Relaxed structures: NiSi on AlGaSb2(001)

The contact is strained to fit the semiconductor's face, in one or more orientations, and the learned potential PET-MAD chose the terminations. DFT then relaxed each cell, with the semiconductor's middle held.

A periodic cell with two interfaces (Al32Ga30Ni71Sb54Si56), relaxed in r2SCAN:
243
Lattice="4.3582 4.3582 0 -13.0747 13.0747 0 -2.3525 2.7557 41.2882" pbc="T T T"
Sb -2.179 4.358 0
Sb 2.179 4.358 0
Sb -6.537 8.716 0
Sb -2.179 8.716 0
Sb -10.896 13.075 0
Sb -6.537 13.075 0
Al -2.179 6.537 1.544
Al 2.179 6.537 1.544
Al -6.537 10.896 1.544
Al -2.179 10.896 1.544
Al -10.896 15.254 1.544
Al -6.537 15.254 1.544
Sb 0 2.179 3.088
Sb -4.358 6.537 3.088
Sb 0 6.537 3.088
Sb -8.716 10.896 3.088
Sb -4.358 10.896 3.088
Sb -8.716 15.254 3.088
Ga 0 4.358 4.62
Ga -4.358 8.716 4.62
Ga 0 8.716 4.62
Ga -8.716 13.075 4.62
Ga -4.358 13.075 4.62
Ga -8.716 17.433 4.62
Sb -2.179 4.358 6.152
Sb 2.179 4.358 6.152
Sb -6.537 8.717 6.152
Sb -2.179 8.716 6.152
Sb -10.896 13.075 6.152
Sb -6.537 13.075 6.152
Al -2.216 6.511 7.678
Al 2.22 6.571 7.725
Al -6.596 10.921 7.708
Al -2.187 10.906 7.651
Al -10.937 15.211 7.715
Al -6.584 15.285 7.769
Sb -0.029 6.515 9.18
Sb -4.407 6.618 9.221
Sb -4.352 10.958 9.182
Sb -8.737 11.118 9.348
Sb -8.815 15.332 9.332
Sb 0.015 2.123 9.371
Ga 0.974 4.389 10.529
Ga -8.421 8.813 10.584
Ga -0.299 8.747 10.659
Ga -4.327 8.823 10.747
Ga -9.534 17.477 10.953
Ga -8.739 13.274 11.105
Sb -2.316 3.743 11.76
Sb -6.419 8.662 12.318
Sb -2.284 8.2 12.478
Sb -5.769 13.103 12.646
Sb -7.495 16.266 12.776
Sb 0.174 4.421 13.244
Ni -8.067 13.673 13.275
Al -10.417 14.155 13.447
Al 0.411 7.024 13.472
Al -6.138 6.384 13.717
Al -9.869 17.455 13.742
Al -3.021 5.751 13.766
Al -8.319 11.376 13.786
Al -4.836 11.064 14.203
Ni -1.945 3.657 14.544
Ni -6.813 9.745 14.62
Ni -5.934 14.734 14.581
Ni -11.64 15.92 14.615
Ni -0.746 8.692 14.716
Ni -3.495 9.2 14.707
Ni -8.882 15.493 14.737
Ni -12.161 13.442 15.128
Ni 1.704 5.52 15.233
Ni -6.574 12.329 15.245
Ni -1.015 6.08 15.284
Ni -4.417 6.737 15.411
Ni -9.396 12.915 15.37
Ni -2.93 11.725 15.525
Si -0.554 2.089 15.625
Si -8.76 9.089 15.715
Si -5.394 8.635 15.933
Si 0.716 7.429 15.993
Si -2.388 7.79 15.993
Si -7.605 14.176 16.01
Si -10.503 14.763 16.089
Si 1.373 3.822 16.701
Si -1.578 4.451 16.694
Si -6.754 10.676 16.716
Si -9.885 11.218 16.704
Si -8.553 16.411 16.81
Si -4.793 5.118 16.876
Si -3.457 10.079 16.864
Ni -4.792 11.957 17.444
Ni 0.355 5.72 17.508
Ni -7.964 12.528 17.546
Ni -10.91 13.124 17.548
Ni -9.812 18.199 17.484
Ni -2.773 6.3 17.579
Ni -5.872 6.996 17.578
Ni -0.356 3.222 18.148
Ni -5.34 9.476 18.131
Ni -8.52 10.062 18.112
Ni -3.356 3.883 18.184
Ni -7.282 15.06 18.205
Ni -10.392 15.69 18.212
Ni -2.174 8.824 18.255
Si -7.332 8.215 18.762
Si -6.125 13.179 18.811
Si -12.336 14.401 18.81
Si 2.072 6.368 18.907
Si -0.975 6.977 18.866
Si -4.126 7.591 18.866
Si -9.206 13.817 18.916
Si -4.956 11.081 19.648
Si 0.103 4.832 19.672
Si -1.768 10.48 19.719
Si -8.104 11.66 19.702
Si -11.202 12.305 19.733
Si -9.964 17.293 19.709
Si -2.96 5.482 19.762
Ni -3.741 9.225 20.336
Ni -6.901 9.813 20.318
Ni -1.804 3.616 20.415
Ni -0.575 8.592 20.4
Ni -10.061 10.433 20.37
Ni -8.83 15.423 20.429
Ni -11.908 16.005 20.388
Ni -3.183 11.718 21.001
Ni -6.285 12.304 21.034
Ni 1.835 5.478 21.092
Ni -1.146 6.1 21.099
Ni -4.347 6.708 21.084
Ni -9.415 12.926 21.111
Ni -12.56 13.516 21.088
Si -2.399 7.949 21.711
Si -5.549 8.572 21.653
Si -8.679 9.236 21.694
Si -0.571 2.325 21.816
Si 0.778 7.404 21.783
Si -7.463 14.165 21.75
Si -10.61 14.766 21.79
Si -3.55 10.092 22.501
Si -1.593 4.524 22.65
Si -4.761 5.1 22.636
Si -6.674 10.685 22.558
Si -9.839 11.321 22.612
Si -11.663 16.905 22.588
Si -8.654 16.279 22.675
Ni -5.951 6.97 23.211
Ni -4.74 11.956 23.173
Ni 0.401 5.768 23.27
Ni -2.816 6.368 23.283
Ni -7.824 12.553 23.299
Ni -11.049 13.162 23.306
Ni -9.793 18.157 23.337
Ni -5.279 9.413 23.826
Ni -2.273 8.834 23.873
Ni -8.457 10.109 23.888
Ni -7.254 14.995 23.923
Ni -0.308 3.188 23.972
Ni -3.37 3.923 23.982
Ni -10.463 15.65 24.035
Si -7.29 8.268 24.529
Si -1.008 7.034 24.603
Si -6.012 13.165 24.639
Si -4.179 7.526 24.67
Si -9.222 13.769 24.679
Si 2.115 6.416 24.782
Si -12.393 14.347 24.796
Si -4.814 11.001 25.331
Si 0.126 4.89 25.409
Si -1.941 10.503 25.388
Si -11.23 12.195 25.486
Si -7.984 11.655 25.577
Si -3.024 5.416 25.722
Si -10.099 17.189 25.723
Ni -6.702 9.865 25.963
Ni -0.854 8.681 26.109
Ni -3.705 9.169 26.085
Ni -9.968 10.413 26.087
Ni -8.771 15.349 26.188
Ni -1.656 3.668 26.268
Ni -12.127 16.057 26.271
Ni -1.065 6.174 26.725
Ni -3.234 11.827 26.738
Ni -4.6 6.702 26.77
Ni -5.946 12.25 26.757
Ni -9.514 12.835 26.763
Ni 1.674 5.599 26.886
Ni -12.503 13.373 26.867
Ga -7.446 13.836 27.494
Ga -5.551 8.732 27.701
Ga -8.346 9.613 27.654
Ga -10.688 14.75 27.651
Ga -2.581 7.616 27.779
Sb 0.65 7.746 27.879
Al -2.216 10.09 28.019
Ga -0.087 4.61 28.285
Sb -13.755 15.042 28.296
Sb -4.695 11.498 28.906
Sb -8.677 15.975 28.928
Sb -9.575 11.701 29.05
Sb -4.456 6.596 29.464
Al -4.519 9.153 30.418
Al -8.823 9.391 30.464
Al -0.237 5.607 30.599
Al -13.266 13.726 30.644
Al -8.717 13.734 30.551
Al -0.124 8.318 30.687
Sb -2.345 9.201 32.03
Sb -6.663 9.329 32.026
Sb -10.989 13.757 32.05
Sb -2.344 4.85 32.086
Sb -6.593 13.693 32.109
Sb -11.134 18.039 32.086
Ga -2.321 2.736 33.649
Ga -6.702 7.081 33.552
Ga -2.401 7.061 33.601
Ga -11.059 11.545 33.595
Ga -6.7 11.474 33.611
Ga -11.077 15.88 33.629
Sb -4.532 7.114 35.136
Sb -0.173 7.114 35.136
Sb -8.89 11.472 35.136
Sb -4.532 11.472 35.136
Sb -13.248 15.83 35.136
Sb -8.89 15.83 35.136
Al -4.532 4.935 36.68
Al -0.173 4.935 36.68
Al -8.89 9.293 36.68
Al -4.532 9.293 36.68
Al -13.248 13.651 36.68
Al -8.89 13.651 36.68
Sb -2.352 4.935 38.225
Sb -6.711 9.293 38.225
Sb -2.352 9.293 38.225
Sb -11.069 13.651 38.225
Sb -6.711 13.651 38.225
Sb -11.069 18.009 38.225
Ga -2.352 2.756 39.756
Ga -6.711 7.114 39.756
Ga -2.352 7.114 39.756
Ga -11.069 11.472 39.756
Ga -6.711 11.472 39.756
Ga -11.069 15.83 39.756

A periodic cell with two interfaces (Al32Ga24Ni84Sb48Si71), relaxed in r2SCAN:
259
Lattice="4.3582 8.7165 0 -8.7165 8.7165 0 -3.1931 5.4779 41.7537" pbc="T T T"
Sb -2.179 4.358 0
Sb 2.179 4.358 0
Sb -6.537 8.716 0
Sb -2.179 8.716 0
Sb 2.179 8.716 0
Sb -2.179 13.075 0
Al -2.179 6.537 1.544
Al 2.179 6.537 1.544
Al -6.537 10.896 1.544
Al -2.179 10.896 1.544
Al 2.179 10.896 1.544
Al -2.179 15.254 1.544
Sb 0 2.179 3.088
Sb -4.358 6.537 3.088
Sb 0 6.537 3.088
Sb -4.358 10.896 3.088
Sb 0 10.896 3.088
Sb -4.358 15.254 3.088
Ga 0 4.358 4.62
Ga -4.358 8.716 4.62
Ga 0 8.716 4.62
Ga -4.358 13.075 4.62
Ga 0 13.075 4.62
Ga -4.358 17.433 4.62
Sb -2.179 4.358 6.152
Sb -6.537 8.716 6.152
Sb -2.179 8.716 6.152
Sb 2.179 8.716 6.152
Sb -6.537 13.075 6.152
Sb -2.179 13.075 6.152
Al -2.229 6.498 7.691
Al 2.093 6.518 7.698
Al -6.479 10.907 7.691
Al 2.196 10.896 7.724
Al -2.183 10.953 7.673
Al -2.135 15.247 7.71
Sb -4.386 15.147 9.131
Sb -8.639 10.894 9.229
Sb -0.04 11.07 9.229
Sb -0.101 6.318 9.268
Sb -4.34 6.62 9.345
Sb -4.319 10.943 9.285
Ga -0.635 8.717 10.435
Ga -3.255 8.823 10.553
Ga -4.216 17.337 10.562
Ga -4.505 13.099 10.869
Ga 0.097 13.192 10.967
Ga -0.403 4.136 11.052
Sb 1.98 8.717 11.426
Sb -2.371 13.613 12.498
Sb -0.655 6.956 12.821
Sb -6.597 12.941 12.797
Al -3.486 16.734 12.886
Al -2.71 4.664 12.981
Sb -4.324 9.526 13.123
Al 2.911 10.346 13.268
Ni -0.463 3.786 13.418
Al -5.116 6.874 13.396
Sb -0.527 10.726 13.699
Al -6.531 16.105 13.724
Al -7.762 10.804 14.478
Al -2.629 7.933 14.646
Ni -5.396 11.365 14.613
Ni -3.406 14.95 14.613
Ni -6.417 8.637 14.781
Ni 1.62 11.749 14.767
Ni -3.896 5.546 14.949
Ni -1.367 5.751 14.918
Ni 0.007 8.333 14.867
Ni -1.647 12.847 14.908
Ni -5.959 14.049 14.927
Ni -4.693 17.299 14.855
Ni -2.899 10.511 15.252
Si -3.805 12.803 15.407
Si 1.952 9.485 15.548
Si 0.697 6.316 15.625
Si -0.79 3.72 15.717
Si -1.468 15.239 15.752
Si -4.813 9.624 16.044
Si 0.226 12.384 16.34
Si -4.816 15.394 16.332
Si -1.198 9.433 16.404
Si -6.361 12.341 16.438
Si -2.684 6.399 16.643
Si -7.728 9.287 16.575
Ni -2.936 14.107 17.245
Ni 0.702 8.363 17.298
Ni -3.136 8.599 17.299
Ni 2.157 11.227 17.265
Ni -8.232 11.438 17.337
Ni -4.34 11.491 17.301
Ni -1.679 11.569 17.298
Ni -0.704 5.427 17.389
Ni -5.839 8.197 17.392
Ni -6.75 14.479 17.389
Ni -5.389 17.387 17.367
Ni -4.646 5.621 17.482
Si 0.204 10.464 18.22
Si -1.202 7.549 18.303
Si -6.224 10.435 18.287
Si -4.868 13.439 18.283
Si -3.43 16.147 18.338
Si -2.645 4.543 18.357
Si -3.046 10.485 18.925
Si -4.439 7.504 19.01
Si -8.081 13.311 18.989
Si -1.644 13.282 18.998
Si -6.689 16.278 18.97
Si -5.233 19.143 18.975
Ni -1.311 5.713 19.897
Ni -2.551 8.437 19.925
Ni -6.403 8.611 19.9
Ni 0.115 8.68 19.871
Ni -7.643 11.236 19.934
Ni -1.113 11.209 19.939
Ni -4.964 11.543 19.901
Ni 1.543 11.481 19.866
Ni -6.193 14.204 19.949
Ni -3.531 14.412 19.916
Ni -4.748 17.06 19.949
Ni -4.033 5.404 19.965
Si -4.487 9.471 20.842
Si -9.587 12.336 20.847
Si -3.036 12.335 20.868
Si -1.597 15.242 20.859
Si -8.123 15.289 20.856
Si -6.66 18.157 20.861
Si -2.692 6.56 21.502
Si -7.758 9.435 21.534
Si 0.224 12.323 21.532
Si -6.319 12.364 21.531
Si -1.224 9.463 21.555
Si -4.856 15.26 21.56
Ni -0.755 5.46 22.442
Ni -5.831 8.353 22.435
Ni 0.702 8.372 22.446
Ni -3.15 8.629 22.499
Ni -4.381 11.262 22.459
Ni 2.159 11.253 22.451
Ni -8.227 11.506 22.5
Ni -1.704 11.54 22.528
Ni -2.933 14.148 22.471
Ni -6.784 14.441 22.514
Ni -0.248 14.409 22.495
Ni -5.327 17.341 22.514
Si -2.676 4.607 23.387
Si -1.22 7.539 23.394
Si -6.288 10.428 23.414
Si 0.222 10.45 23.428
Si -4.86 13.345 23.424
Si -3.406 16.221 23.416
Si -4.471 7.497 24.08
Si -3.031 10.452 24.116
Si -1.613 13.326 24.121
Si -8.099 13.357 24.079
Si -6.697 16.249 24.093
Si -5.224 19.136 24.1
Ni -4.022 5.395 25.026
Ni -1.315 5.708 24.96
Ni -2.547 8.374 25.038
Ni -6.407 8.586 24.954
Ni 0.119 8.64 25.005
Ni -7.643 11.288 25.025
Ni 1.525 11.545 25.038
Ni -4.93 11.551 25.02
Ni -1.123 11.284 25.094
Ni -6.174 14.199 25.099
Ni -3.539 14.423 25.052
Ni -4.778 17.015 25.063
Si -9.612 12.317 25.937
Si -4.5 9.431 25.965
Si -1.566 15.219 25.956
Si -8.108 15.284 25.994
Si -6.687 18.214 25.971
Si -3.054 12.404 26.107
Si -7.774 9.453 26.532
Si -2.675 6.511 26.569
Si -6.29 12.337 26.626
Si -1.22 9.437 26.684
Si 0.167 12.425 26.742
Si -4.867 15.258 26.784
Ni -9.47 14.086 27.428
Ni -5.839 8.251 27.51
Ni -3.174 8.524 27.599
Ni -4.352 11.124 27.648
Ni -1.724 11.435 27.647
Ni -8.275 11.478 27.557
Ni -2.84 14.309 27.612
Ni -6.79 14.358 27.627
Ni -7.956 17.135 27.575
Ni -5.329 17.586 27.627
Ni -6.602 19.993 27.638
Ni -0.184 14.604 27.659
Si -1.189 7.507 28.397
Si -6.385 10.31 28.387
Si -3.497 16.448 28.455
Si -2.675 4.726 28.565
Si 0.185 10.311 28.763
Si -5.539 12.67 28.987
Si -8.146 13.375 29.15
Si -6.576 16.191 29.156
Si -2.787 10.191 29.266
Al -0.808 12.85 29.346
Ni -4.753 14.701 29.289
Si -4.558 7.821 29.376
Si -5.124 19.345 29.368
Ni -3.255 12.464 29.698
Ni -9.908 14.532 29.867
Ni -6.516 8.723 30.044
Ni -7.411 11.453 30.04
Al -2.222 14.874 30.03
Ni 1.493 11.725 30.114
Ni -8.606 16.919 30.144
Ni -3.836 5.896 30.194
Ni -2.474 8.138 30.154
Ni -4.758 17.208 30.159
Al -5.034 10.511 30.614
Ni -1.037 10.842 30.585
Al -6.804 18.217 30.884
Al -9.614 12.648 31.227
Ni -5.358 12.775 31.23
Al -5.494 15.17 31.502
Al -1.313 6.862 31.86
Sb -3.048 11.998 32.238
Sb -3.231 16.659 32.242
Sb -3.804 7.574 32.447
Sb 0.703 11.902 32.469
Sb -7.349 12.059 32.592
Sb -7.664 16.351 32.737
Ga -3.206 9.829 33.947
Ga -3.189 14.227 33.871
Ga -3.178 5.438 34.009
Ga -7.537 9.877 34.095
Ga -7.544 18.62 34.144
Ga -7.563 14.094 34.219
Sb -5.372 9.836 35.602
Sb -1.014 9.836 35.602
Sb -9.73 14.194 35.602
Sb -5.372 14.194 35.602
Sb -1.014 14.194 35.602
Sb -5.372 18.553 35.602
Al -5.372 7.657 37.146
Al -9.73 12.015 37.146
Al -5.372 12.015 37.146
Al -1.014 12.015 37.146
Al -9.73 16.374 37.146
Al -5.372 16.374 37.146
Sb -3.193 7.657 38.69
Sb -7.551 12.015 38.69
Sb -3.193 12.015 38.69
Sb -7.551 16.374 38.69
Sb -3.193 16.374 38.69
Sb -7.551 20.732 38.69
Ga -3.193 5.478 40.222
Ga -7.551 9.836 40.222
Ga -3.193 9.836 40.222
Ga -7.551 14.194 40.222
Ga -3.193 14.194 40.222
Ga -7.551 18.553 40.222

A periodic cell with two interfaces (Al27Ga20Ni61Sb41Si48), relaxed in r2SCAN:
197
Lattice="4.3582 8.7165 0 -8.7165 4.3582 0 -2.4805 -2.6648 38.7148" pbc="T T T"
Sb -6.537 4.358 0
Sb -2.179 4.358 0
Sb 2.179 4.358 0
Sb -2.179 8.716 0
Sb 2.179 8.716 0
Al -2.179 2.179 1.544
Al -6.537 6.537 1.544
Al -2.179 6.537 1.544
Al 2.179 6.537 1.544
Al -2.179 10.896 1.544
Sb -4.358 2.179 3.088
Sb 0 2.179 3.088
Sb -4.358 6.537 3.088
Sb 0 6.537 3.088
Sb -4.358 10.896 3.088
Ga -8.716 4.358 4.62
Ga -4.358 4.358 4.62
Ga 0 4.358 4.62
Ga -4.358 8.716 4.62
Ga 0 8.717 4.62
Sb -6.537 4.358 6.152
Sb -2.179 4.358 6.152
Sb -6.537 8.716 6.152
Sb -2.179 8.716 6.152
Sb 2.179 8.716 6.152
Al -2.198 6.581 7.646
Al -2.207 2.135 7.693
Al -6.56 6.54 7.673
Al 2.231 6.534 7.73
Al -2.19 10.886 7.751
Sb -0.015 2.169 9.211
Sb -0.029 6.493 9.176
Sb -4.367 6.565 9.155
Sb -4.341 2.157 9.324
Sb -4.338 10.904 9.384
Ga -3.457 4.419 10.494
Ga -0.887 4.342 10.587
Ga 0.167 8.581 10.78
Ga -8.367 4.466 10.872
Ga -4.613 8.661 10.859
Sb 1.537 4.405 11.985
Sb -1.945 0.299 12.314
Sb -2.356 10.669 12.747
Sb -4.9 4.86 12.754
Al -3.982 7.544 13.028
Sb -1.047 7.924 13.235
Al -7.778 4.39 13.434
Al 1.404 6.677 13.456
Sb -1.705 4.49 13.776
Al -6.573 6.864 13.936
Al -3.192 1.812 14.167
Al -4.722 9.963 14.159
Ni -1.127 -0.869 14.629
Ni 1.824 4.718 14.752
Ni -2.627 6.754 14.819
Ni -1.084 9.929 14.812
Ni -3.944 4.002 14.91
Ni 0.135 1.665 14.96
Ni -7.488 2.604 15.218
Ni 0.777 8.382 15.218
Ni -0.296 5.923 15.379
Ni -4.772 7.903 15.367
Ni -6.278 5.001 15.476
Ni -1.812 2.923 15.745
Si -2.744 8.862 15.936
Si 0.235 3.723 16.036
Si -1.623 0.735 16.107
Si -4.196 5.837 16.139
Si 1.773 6.609 16.066
Si -5.482 2.978 16.16
Si -9.012 2.994 16.817
Si -4.666 0.665 16.93
Si -1.814 6.55 16.925
Si -6.166 8.694 16.931
Si -7.698 5.799 17.008
Si -3.27 3.696 17.155
Ni -4.109 9.503 17.633
Ni -6.992 3.708 17.697
Ni -5.58 6.578 17.715
Ni 0.24 7.248 17.669
Ni -1.135 4.463 17.751
Ni -2.667 1.578 17.872
Ni 2.494 6.285 18.238
Ni -0.52 0.372 18.337
Ni 1.006 3.325 18.34
Ni -1.94 8.4 18.295
Ni -4.859 2.53 18.377
Ni -3.337 5.6 18.399
Si -2.596 -0.361 19.016
Si -6.944 1.806 18.991
Si -5.408 4.707 19.026
Si 0.436 5.445 19.039
Si -4.033 7.691 19.022
Si -1.078 2.586 19.069
Si -7.762 4.087 19.895
Si -1.91 4.826 19.948
Si -6.298 6.95 19.925
Si -0.514 7.677 19.857
Si -4.888 9.907 19.904
Si -3.423 1.899 20.022
Ni -5.527 1.066 20.575
Ni -9.837 3.32 20.59
Ni -8.383 6.226 20.625
Ni -2.594 6.951 20.592
Ni -4.007 4.083 20.664
Ni -6.942 9.059 20.666
Ni -3.333 -0.047 21.238
Ni -7.664 2.227 21.22
Ni -1.858 2.974 21.311
Ni -6.203 5.082 21.259
Ni -0.354 5.877 21.258
Ni -4.779 8.035 21.259
Si -1.263 0.834 21.939
Si -5.566 2.932 21.905
Si 0.212 3.709 22.027
Si -4.147 5.958 22.016
Si 1.757 6.583 21.952
Si -2.741 8.809 21.97
Si -4.762 0.632 22.792
Si -9.031 2.949 22.842
Si -7.602 5.833 22.825
Si -1.806 6.568 22.794
Si -3.289 3.726 22.883
Si -6.186 8.663 22.925
Ni -6.951 3.741 23.511
Ni 0.263 7.251 23.5
Ni -2.672 1.538 23.55
Ni -1.173 4.436 23.586
Ni -4.123 9.492 23.624
Ni -5.568 6.552 23.696
Ni -4.928 2.445 24.05
Ni -9.172 4.87 24.112
Ni -6.243 10.604 24.112
Ni -3.296 5.74 24.203
Ni -1.98 8.375 24.2
Ni -7.756 7.598 24.256
Si -2.512 -0.379 24.8
Si -6.914 1.82 24.957
Si -1.141 2.578 25.028
Si -5.226 4.594 25.04
Si 0.439 5.378 24.964
Si -4.044 7.708 25.108
Ni -3.161 3.573 25.163
Si -7.698 4.21 25.651
Si -0.454 7.688 25.679
Si -3.64 1.537 25.836
Si -6.277 6.798 25.93
Si -4.939 9.968 25.89
Ni -9.705 3.436 26.245
Si -2.057 5.069 26.251
Ni -8.404 6.241 26.492
Ni -5.643 0.857 26.614
Ni -7.128 8.732 26.621
Ni -2.503 7.23 26.686
Ni -7.557 2.466 27.043
Ni -0.216 6.014 27.045
Ni -6.223 4.901 27.126
Ni -3.277 -0.238 27.152
Ni -2.114 2.723 27.19
Ni -4.867 8.116 27.291
Al -4.939 3.003 27.431
Al 2.075 6.416 27.658
Al -4.234 5.877 27.834
Al -1.121 0.69 28.035
Al -0.262 3.811 28.088
Ni -2.04 5.477 28.572
Sb -2.964 9.227 28.596
Al -0.873 7.581 28.651
Sb -7.496 4.192 29.216
Sb -6.584 8.16 29.32
Sb -3.182 3.45 29.408
Sb -2.97 -0.438 29.823
Ga -2.405 6.115 30.806
Ga -6.883 2.002 30.921
Ga 1.904 5.911 31.007
Ga -6.812 6.065 31.017
Ga -2.473 1.746 31.214
Sb -9.018 1.693 32.563
Sb -4.66 1.693 32.563
Sb -0.301 1.693 32.563
Sb -4.66 6.052 32.563
Sb -0.301 6.052 32.563
Al -4.66 -0.486 34.107
Al -9.018 3.873 34.107
Al -4.66 3.873 34.107
Al -0.301 3.873 34.107
Al -4.66 8.231 34.107
Sb -2.481 -0.486 35.651
Sb -6.839 3.873 35.651
Sb -2.481 3.873 35.651
Sb -6.839 8.231 35.651
Sb -2.48 8.231 35.651
Ga -6.839 1.693 37.183
Ga -2.481 1.693 37.183
Ga -6.839 6.052 37.183
Ga -2.481 6.052 37.183
Ga 1.878 6.052 37.183

A periodic cell with two interfaces (Al21Ga16Ni43Sb32Si38), relaxed in r2SCAN:
150
Lattice="-8.7165 0 0 -4.3582 -8.7165 0 -1.7658 1.7978 38.6355" pbc="T T T"
Sb -6.537 -4.358 0
Sb -2.179 -4.358 0
Sb -6.537 0 0
Sb -2.179 0 0
Al -10.896 -6.537 1.544
Al -6.537 -6.537 1.544
Al -6.537 -2.179 1.544
Al -2.179 -2.179 1.544
Sb -8.716 -6.537 3.088
Sb -4.358 -6.537 3.088
Sb -8.716 -2.179 3.088
Sb -4.358 -2.179 3.088
Ga -8.716 -4.358 4.62
Ga -4.358 -4.358 4.62
Ga -8.716 0 4.62
Ga -4.358 0 4.62
Sb -10.896 -4.358 6.152
Sb -6.537 -4.358 6.152
Sb -6.537 0 6.152
Sb -2.179 0 6.152
Al -10.861 -6.533 7.688
Al -6.575 -6.542 7.718
Al -6.543 -2.19 7.672
Al -2.198 -2.173 7.685
Sb -4.337 -6.604 9.178
Sb -8.72 -2.2 9.196
Sb -4.383 -2.112 9.224
Sb -8.743 -6.581 9.337
Ga -4.319 -4.374 10.585
Ga -8.518 -0.053 10.723
Ga -8.779 -4.33 10.785
Ga -4.418 -0.042 10.93
Sb -2.006 -0.048 12.143
Sb -6.493 -4.164 12.29
Sb -11.075 -4.286 12.413
Sb -6.558 -0.115 12.543
Al -5.695 -6.573 13.53
Al -11.241 -6.541 14.012
Ni -6.5 -2.222 13.951
Al -10.265 -1.874 14.054
Al -8.334 -4.97 14.166
Al -4.124 -2.93 14.304
Ni -10.368 -3.987 15.432
Ni -7.846 -0.747 15.512
Ni -4.556 -6.866 15.579
Ni -9.146 -6.695 15.572
Ni -6.146 -3.917 15.626
Si -8.304 -2.926 15.614
Ni -3.327 -1.034 15.573
Si -6.847 -6.116 15.823
Si -1.295 -0.073 15.8
Si -5.57 -1.661 16.023
Si -3.94 -4.744 16.128
Si -11.136 -7.63 16.318
Si -2.784 -2.658 17.01
Si -4.339 0.331 17.042
Si -10.132 -5.454 17.117
Si -8.595 -1.276 17.634
Si -7.076 -4.197 17.662
Si -5.626 -7.148 17.769
Ni -9.286 -3.417 17.818
Ni -4.956 -3.327 17.844
Ni -12.227 -6.288 17.901
Ni -7.883 -6.327 17.876
Ni -6.412 -0.562 17.901
Ni -2.124 -0.541 17.891
Ni -5.832 -5.421 19.313
Ni -7.313 -2.503 19.305
Ni -2.906 -2.507 19.311
Ni -8.698 0.328 19.346
Ni -4.345 0.372 19.337
Ni -10.154 -5.407 19.356
Si -10.938 -7.555 19.498
Si -3.705 -4.594 19.464
Si -5.145 -1.744 19.537
Si -7.937 -6.291 20.119
Si -9.394 -3.339 20.091
Si -2.115 -0.49 20.136
Si -5.401 -7.057 20.897
Si -6.875 -4.108 20.863
Si -8.299 -1.242 20.995
Si -11.104 -5.789 21.462
Si -3.824 -2.85 21.501
Si -5.285 0.029 21.509
Ni -4.623 -4.993 21.587
Ni -8.974 -4.958 21.687
Ni -10.4 -2.062 21.742
Ni -6.066 -2.081 21.707
Ni -7.517 0.815 21.69
Ni -3.15 0.82 21.706
Ni -9.864 -6.997 23.149
Ni -11.192 -4.109 23.053
Ni -6.85 -4.115 23.085
Ni -5.448 -6.985 23.151
Ni -4.032 -1.177 23.18
Si -7.717 -6.217 23.33
Ni -8.401 -1.139 23.275
Si -9.083 -3.289 23.386
Si -1.895 -0.388 23.418
Si -4.575 -4.904 23.794
Si -6.136 -2.088 24.009
Si -7.637 0.937 23.997
Si -3.443 -2.83 24.723
Si -10.871 -5.644 24.753
Si -5.099 0.124 24.779
Si -7.707 -4.516 25.187
Si -6.402 -7.246 25.28
Ni -5.532 -3.78 25.431
Ni -8.677 -6.526 25.546
Ni -13.056 -6.321 25.516
Ni -9.874 -3.715 25.532
Ni -7.198 -0.705 25.535
Ni -2.858 -0.677 25.51
Si -9.34 -1.558 25.587
Ni -7.56 -2.908 26.716
Ni -6.626 -5.63 26.908
Ni -3.289 -2.867 26.878
Si -5.462 -2.043 26.908
Ni -9.538 0.343 26.911
Ni -10.945 -5.502 26.968
Ni -5.323 0.191 26.987
Si -7.408 1.166 26.953
Al -4.444 -4.801 27.528
Al -3.206 0.921 27.524
Al -8.755 -4.735 27.661
Al -8.029 -1.127 28.116
Sb -10.852 -4.765 29.39
Sb -6.424 -4.842 29.389
Sb -10.388 -0.333 29.351
Sb -5.874 -0.285 29.451
Ga -10.509 -2.562 30.885
Ga -6.097 -2.579 30.881
Ga -10.497 -6.868 30.986
Ga -6.096 -6.938 30.969
Sb -12.661 -6.919 32.483
Sb -8.303 -6.919 32.483
Sb -8.303 -2.56 32.483
Sb -3.945 -2.56 32.483
Al -12.661 -4.74 34.028
Al -8.303 -4.74 34.028
Al -8.303 -0.381 34.028
Al -3.945 -0.381 34.028
Sb -10.482 -4.74 35.572
Sb -6.124 -4.74 35.572
Sb -10.482 -0.381 35.572
Sb -6.124 -0.381 35.572
Ga -10.482 -6.919 37.104
Ga -6.124 -6.919 37.104
Ga -10.482 -2.56 37.104
Ga -6.124 -2.56 37.104
